Relaxed structures from a DFT study of the 180° domain wall on (11-20) in wurtzite BN

They can include metastable forms and reference structures, such as a clean host or a free molecule. Learned potentials proposed many of the starting structures, and made any amorphous part.

The unit cell (BN), relaxed in r2SCAN+rVV10:
{"group": "P6_3mc", "cell": {"a": 2.491, "c": 4.214}, "sites": [["B", "2b", "1/3", "2/3", 0.063], ["N", "2b", "1/3", "2/3", 0.437]]}

The unit cell (BN), relaxed in LDA:
{"group": "P6_3mc", "cell": {"a": 2.473, "c": 4.185}, "sites": [["B", "2b", "1/3", "2/3", 0.0633], ["N", "2b", "1/3", "2/3", 0.4367]]}

The unit cell (BN), relaxed in HSE06:
{"group": "P6_3mc", "cell": {"a": 2.484, "c": 4.2}, "sites": [["B", "2b", "1/3", "2/3", 0.0631], ["N", "2b", "1/3", "2/3", 0.4369]]}

The unit cell (BN), relaxed in r2SCAN:
{"group": "P6_3mc", "cell": {"a": 2.493, "c": 4.217}, "sites": [["B", "2b", "1/3", "2/3", 0.0629], ["N", "2b", "1/3", "2/3", 0.4371]]}

The unit cell (BN), relaxed in PBEsol:
{"group": "P6_3mc", "cell": {"a": 2.49, "c": 4.213}, "sites": [["B", "2b", "1/3", "2/3", 0.0632], ["N", "2b", "1/3", "2/3", 0.4368]]}
